Relaxed structures: I-42d AgAlSe2(101) on P63/mmc MoSe2(0001)

3 cells of AgAlSe2(101) on 11 of MoSe2(0001), with [010] along [1-100]; the film is strained by −2.2% and −4.1% in the plane and +3.5% along its normal. The learned potential PET-MAD placed the film on the substrate, for up to three pairs of terminations. DFT then relaxed up to 6 Å on each side of the interface, with the rest of the substrate held and the rest of the film rigid, and the same atoms of each slab alone.

The interface (24 Ag, 24 Al, 44 Mo and 136 Se atoms), relaxed in r2SCAN+rVV10:
228
Lattice="0 5.733 0 -18.2048 -2.8665 0 0 0 60.48" pbc="T T F"
Se -16.545 -1.911 7.119
Se -13.235 -1.911 7.119
Se -18.2 0.955 7.119
Se -14.89 0.955 7.119
Se -11.58 0.955 7.119
Se -8.27 0.955 7.119
Se -4.96 0.955 7.119
Se -1.65 0.955 7.119
Se -9.925 3.822 7.119
Se -6.615 3.822 7.119
Se -3.305 3.822 7.119
Mo -18.202 -0.956 8.773
Mo -14.892 -0.956 8.773
Mo -11.582 -0.956 8.773
Mo -8.272 -0.956 8.773
Mo -16.547 1.91 8.773
Mo -13.237 1.91 8.773
Mo -9.927 1.91 8.773
Mo -6.617 1.91 8.773
Mo -3.307 1.91 8.773
Mo -4.962 4.777 8.773
Mo -1.652 4.777 8.773
Se -16.547 -1.913 10.422
Se -13.237 -1.913 10.422
Se -18.202 0.954 10.422
Se -14.892 0.954 10.422
Se -11.582 0.954 10.422
Se -8.273 0.954 10.422
Se -4.963 0.954 10.422
Se -1.653 0.954 10.422
Se -9.928 3.821 10.422
Se -6.617 3.821 10.422
Se -3.308 3.821 10.422
Se -14.895 -0.955 13.707
Se -11.585 -0.956 13.707
Se -8.275 -0.955 13.707
Se -16.55 1.911 13.707
Se -13.24 1.911 13.707
Se -9.93 1.911 13.707
Se -6.62 1.911 13.707
Se -3.31 1.911 13.707
Se 0 1.911 13.707
Se -4.965 4.777 13.707
Se -1.655 4.777 13.707
Mo -16.55 -1.911 15.367
Mo -13.24 -1.911 15.367
Mo -14.895 0.956 15.367
Mo -11.585 0.955 15.367
Mo -8.275 0.955 15.367
Mo -4.965 0.955 15.367
Mo -1.655 0.956 15.367
Mo -9.93 3.822 15.367
Mo -6.62 3.822 15.367
Mo -3.31 3.822 15.367
Mo 0 3.822 15.367
Se -14.895 -0.955 17.026
Se -11.585 -0.956 17.026
Se -8.275 -0.955 17.026
Se -16.55 1.911 17.026
Se -13.24 1.911 17.026
Se -9.93 1.911 17.026
Se -6.62 1.911 17.026
Se -3.31 1.911 17.026
Se 0 1.911 17.026
Se -4.965 4.777 17.026
Se -1.655 4.777 17.026
Se -16.55 -1.911 20.27
Se -13.24 -1.911 20.27
Se -14.895 0.956 20.27
Se -11.585 0.955 20.27
Se -8.275 0.955 20.27
Se -4.965 0.955 20.27
Se -1.655 0.956 20.27
Se -9.93 3.822 20.27
Se -6.62 3.822 20.27
Se -3.31 3.822 20.27
Se 0 3.822 20.27
Mo -14.895 -0.955 21.93
Mo -11.585 -0.956 21.93
Mo -8.275 -0.955 21.93
Mo -16.55 1.911 21.93
Mo -13.24 1.911 21.93
Mo -9.93 1.911 21.93
Mo -6.62 1.911 21.93
Mo -3.31 1.911 21.93
Mo 0 1.911 21.93
Mo -4.965 4.777 21.93
Mo -1.655 4.777 21.93
Se -16.55 -1.911 23.589
Se -13.24 -1.911 23.589
Se -14.895 0.956 23.589
Se -11.585 0.955 23.589
Se -8.275 0.955 23.589
Se -4.965 0.955 23.589
Se -1.655 0.956 23.589
Se -9.93 3.822 23.589
Se -6.62 3.822 23.589
Se -3.31 3.822 23.589
Se 0 3.822 23.589
Se -11.58 -0.904 26.836
Se -8.262 -0.915 26.833
Se -13.24 1.962 26.84
Se -9.929 1.952 26.831
Se -6.612 1.961 26.841
Se -18.202 -0.893 26.869
Se -14.904 -0.898 26.85
Se -16.547 1.978 26.868
Se -3.296 1.968 26.863
Se -4.955 4.826 26.85
Se -1.655 4.843 26.864
Mo -13.239 -1.852 28.49
Mo -16.542 -1.846 28.529
Mo -14.886 1.008 28.509
Mo -11.58 1.008 28.498
Mo -8.278 0.996 28.486
Mo -4.959 1.007 28.501
Mo -1.651 1.016 28.531
Mo -9.919 3.861 28.484
Mo -6.615 3.873 28.506
Mo -3.307 3.876 28.519
Mo 0 3.893 28.516
Se -11.565 -0.92 30.135
Se -6.631 1.944 30.139
Se -13.232 1.983 30.141
Se -18.197 -0.868 30.163
Se -14.876 -0.896 30.18
Se -8.279 -0.908 30.156
Se -16.534 1.961 30.183
Se -9.923 1.958 30.157
Se -3.321 1.964 30.19
Se -4.965 4.841 30.162
Se -1.662 4.833 30.181
Se -12.428 0.693 33.134
Se -0.378 0.661 33.141
Ag -16.951 1.604 33.115
Se -6.325 3.568 33.112
Ag -4.701 1.692 33.347
Ag -10.907 -1.238 33.446
Ag -13.663 -1.22 34.326
Ag -7.479 1.622 34.293
Ag -1.44 4.431 34.354
Se -16.01 -0.031 34.824
Se -3.804 -0.072 34.892
Se -9.863 2.765 34.9
Al -17.908 -1.459 35.251
Al -11.824 1.414 35.275
Al -5.752 4.298 35.263
Se -7.564 -0.149 36.142
Se -13.632 2.709 36.145
Se -1.472 2.697 36.21
Al -9.469 -1.458 36.713
Al -15.539 1.397 36.693
Al -3.406 1.414 36.718
Se -11.271 0.007 37.126
Se -17.306 2.898 37.106
Se -5.202 2.889 37.115
Ag -13.208 -1.398 38.188
Ag -7.129 1.475 38.189
Ag -1.024 4.391 38.214
Se -15.206 0.189 38.743
Se -3.07 0.189 38.743
Se -9.138 3.055 38.743
Ag -17.092 -1.529 39.372
Ag -11.024 1.337 39.372
Ag -4.955 4.204 39.372
Se -6.873 -0.008 40.32
Se -12.941 2.859 40.32
Se -0.805 2.859 40.32
Al -14.747 1.399 40.747
Al -2.61 1.399 40.747
Al -8.678 4.265 40.747
Se -10.533 -0.178 41.456
Se -16.602 2.688 41.456
Se -4.465 2.688 41.456
Al -12.392 -1.469 42.155
Al -6.324 1.398 42.155
Al -0.256 4.264 42.155
Se -14.201 -0.012 42.58
Se -2.064 -0.012 42.58
Se -8.133 2.854 42.58
Ag -16.127 -1.516 43.534
Ag -10.058 1.35 43.534
Ag -3.99 4.216 43.534
Se -18.021 0.189 44.164
Se -5.885 0.189 44.164
Se -11.953 3.055 44.164
Ag -13.838 1.337 44.793
Ag -1.702 1.337 44.793
Ag -7.77 4.204 44.793
Se -9.688 -0.008 45.741
Se -15.756 2.858 45.741
Se -3.62 2.858 45.741
Al -11.493 -1.468 46.168
Al -17.561 1.399 46.168
Al -5.425 1.399 46.168
Se -13.348 -0.178 46.877
Se -1.212 -0.178 46.877
Se -7.28 2.688 46.877
Al -15.207 -1.469 47.577
Al -9.139 1.398 47.577
Al -3.071 4.264 47.577
Se -17.016 -0.012 48.002
Se -4.879 -0.012 48.002
Se -10.947 2.854 48.002
Ag -12.916 1.396 48.974
Ag -0.78 1.396 48.974
Ag -6.848 4.263 48.974
Se -8.761 0.204 49.597
Se -14.83 3.07 49.597
Se -2.693 3.07 49.597
Ag -16.495 1.116 50.289
Ag -4.358 1.116 50.289
Ag -10.427 3.983 50.289
Se -12.436 -0.153 51.016
Se -6.368 2.714 51.016
Se -0.3 5.58 51.016
Al -14.364 -1.474 51.651
Al -8.296 1.392 51.651
Al -2.228 4.259 51.651
Al -18.148 -1.083 52.254
Al -12.08 1.784 52.254
Al -6.012 4.65 52.254
Se -16.069 -0.09 52.554
Se -3.933 -0.09 52.554
Se -10.001 2.777 52.554
Se -7.747 -0.103 53.371
Se -13.815 2.764 53.371
Se -1.679 2.764 53.371

The strained slab of I-42d AgAlSe2(101) alone (24 Ag, 24 Al and 48 Se atoms), relaxed in r2SCAN+rVV10:
96
Lattice="0 5.733 0 -18.2048 -2.8665 0 0 0 33.6" pbc="T T F"
Se -12.406 0.686 6.617
Se -0.271 0.687 6.617
Se -6.339 3.553 6.617
Ag -10.896 -1.162 7.21
Ag -16.965 1.705 7.21
Ag -4.828 1.705 7.21
Ag -13.655 -1.177 7.894
Ag -7.586 1.689 7.893
Ag -1.518 4.556 7.894
Se -16.002 -0.118 8.568
Se -3.866 -0.119 8.569
Se -9.933 2.747 8.568
Al -17.969 -1.497 8.814
Al -11.9 1.369 8.814
Al -5.832 4.235 8.814
Se -7.629 -0.174 9.68
Se -13.697 2.692 9.68
Se -1.56 2.693 9.681
Al -9.531 -1.446 10.35
Al -15.598 1.42 10.35
Al -3.462 1.421 10.35
Se -11.341 0.018 10.732
Se -17.408 2.885 10.732
Se -5.272 2.885 10.732
Ag -13.246 -1.475 11.755
Ag -7.178 1.392 11.755
Ag -1.109 4.26 11.756
Se -15.198 0.187 12.351
Se -3.062 0.187 12.351
Se -9.13 3.054 12.351
Ag -17.084 -1.531 12.981
Ag -11.015 1.336 12.981
Ag -4.947 4.202 12.981
Se -6.865 -0.009 13.928
Se -12.933 2.857 13.928
Se -0.797 2.857 13.928
Al -14.739 1.397 14.356
Al -2.602 1.397 14.356
Al -8.67 4.264 14.356
Se -10.525 -0.18 15.065
Se -16.594 2.687 15.065
Se -4.457 2.687 15.065
Al -12.384 -1.47 15.764
Al -6.316 1.396 15.764
Al -0.248 4.263 15.764
Se -14.193 -0.014 16.189
Se -2.056 -0.014 16.189
Se -8.124 2.853 16.189
Ag -16.119 -1.518 17.143
Ag -10.05 1.349 17.143
Ag -3.982 4.215 17.143
Se -18.013 0.187 17.773
Se -5.877 0.187 17.773
Se -11.945 3.054 17.773
Ag -13.83 1.336 18.402
Ag -1.694 1.336 18.402
Ag -7.762 4.202 18.402
Se -9.68 -0.009 19.35
Se -15.748 2.857 19.35
Se -3.612 2.857 19.35
Al -11.485 -1.469 19.777
Al -17.553 1.397 19.777
Al -5.417 1.397 19.777
Se -13.34 -0.18 20.486
Se -1.204 -0.18 20.486
Se -7.272 2.687 20.486
Al -15.199 -1.47 21.186
Al -9.131 1.396 21.186
Al -3.063 4.263 21.186
Se -17.008 -0.014 21.611
Se -4.871 -0.014 21.611
Se -10.939 2.853 21.611
Ag -12.908 1.395 22.582
Ag -0.772 1.395 22.582
Ag -6.84 4.261 22.582
Se -8.753 0.202 23.206
Se -14.822 3.069 23.206
Se -2.685 3.069 23.206
Ag -16.487 1.115 23.897
Ag -4.35 1.115 23.897
Ag -10.419 3.981 23.897
Se -12.428 -0.154 24.625
Se -6.36 2.712 24.625
Se -0.292 5.579 24.625
Al -14.356 -1.476 25.26
Al -8.288 1.391 25.26
Al -2.22 4.257 25.26
Al -18.14 -1.084 25.863
Al -12.072 1.783 25.863
Al -6.004 4.649 25.863
Se -16.061 -0.091 26.163
Se -3.925 -0.091 26.163
Se -9.993 2.776 26.163
Se -7.739 -0.104 26.98
Se -13.807 2.763 26.98
Se -1.671 2.763 26.98

The interface (24 Ag, 24 Al, 44 Mo and 136 Se atoms), relaxed in r2SCAN+rVV10:
228
Lattice="0 5.733 0 -18.2048 -2.8665 0 0 0 60.48" pbc="T T F"
Se -16.545 -1.911 7.023
Se -13.235 -1.911 7.023
Se -18.2 0.955 7.023
Se -14.89 0.955 7.023
Se -11.58 0.955 7.023
Se -8.27 0.955 7.023
Se -4.96 0.955 7.023
Se -1.65 0.955 7.023
Se -9.925 3.822 7.023
Se -6.615 3.822 7.023
Se -3.305 3.822 7.023
Mo -18.202 -0.956 8.678
Mo -14.892 -0.956 8.678
Mo -11.582 -0.956 8.678
Mo -8.272 -0.956 8.678
Mo -16.547 1.91 8.678
Mo -13.237 1.91 8.678
Mo -9.927 1.91 8.678
Mo -6.617 1.91 8.678
Mo -3.307 1.91 8.678
Mo -4.962 4.777 8.678
Mo -1.652 4.777 8.678
Se -16.547 -1.913 10.327
Se -13.237 -1.913 10.327
Se -18.202 0.954 10.327
Se -14.892 0.954 10.327
Se -11.582 0.954 10.327
Se -8.273 0.954 10.327
Se -4.963 0.954 10.327
Se -1.653 0.954 10.327
Se -9.928 3.821 10.327
Se -6.617 3.821 10.327
Se -3.308 3.821 10.327
Se -14.895 -0.955 13.611
Se -11.585 -0.956 13.611
Se -8.275 -0.955 13.611
Se -16.55 1.911 13.611
Se -13.24 1.911 13.611
Se -9.93 1.911 13.611
Se -6.62 1.911 13.611
Se -3.31 1.911 13.611
Se 0 1.911 13.611
Se -4.965 4.777 13.611
Se -1.655 4.777 13.611
Mo -16.55 -1.911 15.271
Mo -13.24 -1.911 15.271
Mo -14.895 0.956 15.271
Mo -11.585 0.955 15.271
Mo -8.275 0.955 15.271
Mo -4.965 0.955 15.271
Mo -1.655 0.956 15.271
Mo -9.93 3.822 15.271
Mo -6.62 3.822 15.271
Mo -3.31 3.822 15.271
Mo 0 3.822 15.271
Se -14.895 -0.955 16.93
Se -11.585 -0.956 16.93
Se -8.275 -0.955 16.93
Se -16.55 1.911 16.93
Se -13.24 1.911 16.93
Se -9.93 1.911 16.93
Se -6.62 1.911 16.93
Se -3.31 1.911 16.93
Se 0 1.911 16.93
Se -4.965 4.777 16.93
Se -1.655 4.777 16.93
Se -16.55 -1.911 20.174
Se -13.24 -1.911 20.174
Se -14.895 0.956 20.174
Se -11.585 0.955 20.174
Se -8.275 0.955 20.174
Se -4.965 0.955 20.174
Se -1.655 0.956 20.174
Se -9.93 3.822 20.174
Se -6.62 3.822 20.174
Se -3.31 3.822 20.174
Se 0 3.822 20.174
Mo -14.895 -0.955 21.834
Mo -11.585 -0.956 21.834
Mo -8.275 -0.955 21.834
Mo -16.55 1.911 21.834
Mo -13.24 1.911 21.834
Mo -9.93 1.911 21.834
Mo -6.62 1.911 21.834
Mo -3.31 1.911 21.834
Mo 0 1.911 21.834
Mo -4.965 4.777 21.834
Mo -1.655 4.777 21.834
Se -16.55 -1.911 23.493
Se -13.24 -1.911 23.493
Se -14.895 0.956 23.493
Se -11.585 0.955 23.493
Se -8.275 0.955 23.493
Se -4.965 0.955 23.493
Se -1.655 0.956 23.493
Se -9.93 3.822 23.493
Se -6.62 3.822 23.493
Se -3.31 3.822 23.493
Se 0 3.822 23.493
Se -16.554 1.911 26.748
Se -6.628 1.929 26.747
Se -3.317 1.919 26.741
Se 0.001 1.914 26.744
Se -4.968 4.795 26.741
Se -1.657 4.779 26.739
Se -14.893 -0.953 26.752
Se -11.59 -0.94 26.756
Se -8.284 -0.932 26.752
Se -13.245 1.924 26.756
Se -9.933 1.93 26.753
Mo -16.549 -1.911 28.404
Mo -13.243 -1.899 28.419
Mo -14.904 0.955 28.406
Mo -11.587 0.974 28.41
Mo -8.279 0.978 28.413
Mo -4.97 0.971 28.403
Mo -1.662 0.958 28.392
Mo -9.933 3.839 28.411
Mo -6.623 3.846 28.398
Mo -3.313 3.83 28.397
Mo -0.007 3.826 28.406
Se -0.006 1.901 30.045
Se -14.903 -0.951 30.075
Se -11.582 -0.93 30.062
Se -8.275 -0.938 30.069
Se -16.558 1.912 30.066
Se -13.254 1.911 30.062
Se -9.933 1.932 30.073
Se -6.62 1.946 30.05
Se -3.31 1.919 30.06
Se -4.961 4.789 30.053
Se -1.665 4.788 30.056
Se -6.221 0.42 33.189
Se -12.313 3.326 33.174
Se -0.167 3.346 33.178
Se -16.15 -2.38 33.861
Se -10.076 0.47 33.858
Se -4.016 3.338 33.867
Al -8.015 -0.55 34.212
Al -14.086 2.344 34.224
Al -1.94 2.352 34.22
Al -11.771 -0.87 34.857
Al -17.841 2.011 34.867
Al -5.703 1.98 34.861
Se -13.718 0.422 35.483
Se -1.583 0.434 35.488
Se -7.656 3.267 35.481
Ag -15.728 -1.227 36.143
Ag -9.683 1.633 36.143
Ag -3.593 4.508 36.139
Se -17.323 0.811 36.885
Se -5.196 0.8 36.892
Se -11.262 3.676 36.886
Ag -7.126 -0.881 37.484
Ag -13.186 1.996 37.494
Ag -1.044 2.005 37.499
Se -15.157 -2.258 38.477
Se -9.089 0.609 38.477
Se -3.02 3.475 38.477
Al -10.894 -0.851 38.904
Al -16.962 2.016 38.904
Al -4.826 2.015 38.904
Se -12.749 0.438 39.613
Se -0.613 0.438 39.613
Se -6.681 3.305 39.613
Al -14.608 -0.852 40.313
Al -8.54 2.014 40.313
Al -2.471 4.881 40.313
Se -16.416 0.604 40.738
Se -4.28 0.604 40.738
Se -10.348 3.471 40.738
Ag -6.206 -0.9 41.691
Ag -12.274 1.967 41.691
Ag -0.138 1.967 41.691
Se -14.168 -2.061 42.321
Se -8.1 0.805 42.321
Se -2.032 3.672 42.321
Ag -9.986 -0.912 42.95
Ag -16.054 1.954 42.95
Ag -3.917 1.954 42.95
Se -17.972 -2.258 43.898
Se -11.903 0.609 43.898
Se -5.835 3.475 43.898
Al -13.709 -0.851 44.325
Al -7.641 2.015 44.325
Al -1.572 4.882 44.325
Se -15.564 0.438 45.034
Se -3.427 0.438 45.034
Se -9.496 3.305 45.034
Al -17.423 -0.852 45.734
Al -11.355 2.014 45.734
Al -5.286 4.881 45.734
Se -7.095 0.604 46.159
Se -13.163 3.471 46.159
Se -1.026 3.471 46.159
Ag -9.021 -0.9 47.113
Ag -15.089 1.967 47.113
Ag -2.952 1.967 47.113
Se -16.983 -2.061 47.743
Se -10.915 0.805 47.743
Se -4.847 3.672 47.743
Ag -12.8 -0.912 48.372
Ag -6.732 1.954 48.372
Ag -0.664 4.82 48.372
Se -14.72 0.613 49.33
Se -2.583 0.613 49.33
Se -8.652 3.479 49.33
Al -16.536 -0.839 49.737
Al -10.468 2.027 49.737
Al -4.4 4.894 49.737
Se -6.293 0.424 50.445
Se -12.361 3.291 50.445
Se -0.225 3.29 50.445
Al -8.105 -0.917 51.262
Al -14.173 1.95 51.262
Al -2.037 1.95 51.262
Se -16.143 -2.402 51.497
Se -10.075 0.465 51.497
Se -4.006 3.331 51.497
Ag -12.434 -0.546 52.2
Ag -6.366 2.32 52.2
Ag -0.297 5.186 52.2
Ag -15.207 -0.546 52.838
Ag -9.139 2.32 52.838
Ag -3.07 5.187 52.838
Se -13.695 1.286 53.474
Se -1.558 1.286 53.474
Se -7.626 4.153 53.474

The strained slab of I-42d AgAlSe2(101) alone (24 Ag, 24 Al and 48 Se atoms), relaxed in r2SCAN+rVV10:
96
Lattice="0 5.733 0 -18.2048 -2.8665 0 0 0 33.6" pbc="T T F"
Se -6.254 0.514 6.62
Se -12.324 3.38 6.621
Se -0.186 3.38 6.62
Se -16.136 -2.355 7.414
Se -10.066 0.511 7.415
Se -3.998 3.378 7.415
Al -7.988 -0.48 7.728
Al -14.058 2.385 7.729
Al -1.92 2.386 7.728
Al -11.769 -0.86 8.343
Al -17.837 2.006 8.343
Al -5.7 2.007 8.343
Se -13.7 0.456 8.977
Se -1.563 0.456 8.977
Se -7.631 3.323 8.977
Ag -15.714 -1.168 9.68
Ag -9.645 1.698 9.68
Ag -3.577 4.565 9.681
Se -17.357 0.819 10.383
Se -5.22 0.82 10.383
Se -11.288 3.686 10.383
Ag -7.129 -0.868 11.018
Ag -13.197 1.999 11.018
Ag -1.061 1.999 11.018
Se -15.176 -2.264 11.985
Se -9.108 0.602 11.985
Se -3.04 3.469 11.985
Al -10.914 -0.857 12.412
Al -16.982 2.009 12.412
Al -4.845 2.009 12.412
Se -12.768 0.432 13.121
Se -0.632 0.432 13.121
Se -6.7 3.299 13.121
Al -14.627 -0.858 13.82
Al -8.559 2.008 13.82
Al -2.491 4.875 13.82
Se -16.436 0.598 14.245
Se -4.299 0.598 14.245
Se -10.368 3.465 14.245
Ag -6.225 -0.906 15.199
Ag -12.294 1.96 15.199
Ag -0.157 1.96 15.199
Se -14.188 -2.067 15.829
Se -8.12 0.799 15.829
Se -2.051 3.665 15.829
Ag -10.005 -0.919 16.458
Ag -16.073 1.948 16.458
Ag -3.937 1.948 16.458
Se -17.991 -2.264 17.406
Se -11.923 0.602 17.406
Se -5.855 3.469 17.406
Al -13.728 -0.857 17.833
Al -7.66 2.009 17.833
Al -1.592 4.876 17.833
Se -15.583 0.432 18.542
Se -3.447 0.432 18.542
Se -9.515 3.299 18.542
Al -17.442 -0.858 19.242
Al -11.374 2.008 19.242
Al -5.306 4.875 19.242
Se -7.114 0.598 19.667
Se -13.182 3.465 19.667
Se -1.046 3.465 19.667
Ag -9.04 -0.906 20.62
Ag -15.108 1.96 20.62
Ag -2.972 1.96 20.62
Se -17.003 -2.067 21.25
Se -10.934 0.799 21.25
Se -4.866 3.666 21.25
Ag -12.82 -0.919 21.88
Ag -6.752 1.948 21.88
Ag -0.683 4.814 21.88
Se -14.739 0.606 22.838
Se -2.603 0.606 22.838
Se -8.671 3.473 22.838
Al -16.556 -0.846 23.245
Al -10.487 2.021 23.245
Al -4.419 4.887 23.245
Se -6.313 0.418 23.953
Se -12.381 3.284 23.953
Se -0.244 3.284 23.953
Al -8.125 -0.923 24.769
Al -14.193 1.944 24.769
Al -2.056 1.944 24.769
Se -16.163 -2.408 25.004
Se -10.094 0.459 25.004
Se -4.026 3.325 25.004
Ag -12.453 -0.553 25.707
Ag -6.385 2.314 25.707
Ag -0.317 5.18 25.707
Ag -15.226 -0.552 26.346
Ag -9.158 2.314 26.346
Ag -3.09 5.181 26.346
Se -13.714 1.28 26.982
Se -1.578 1.28 26.982
Se -7.646 4.146 26.982
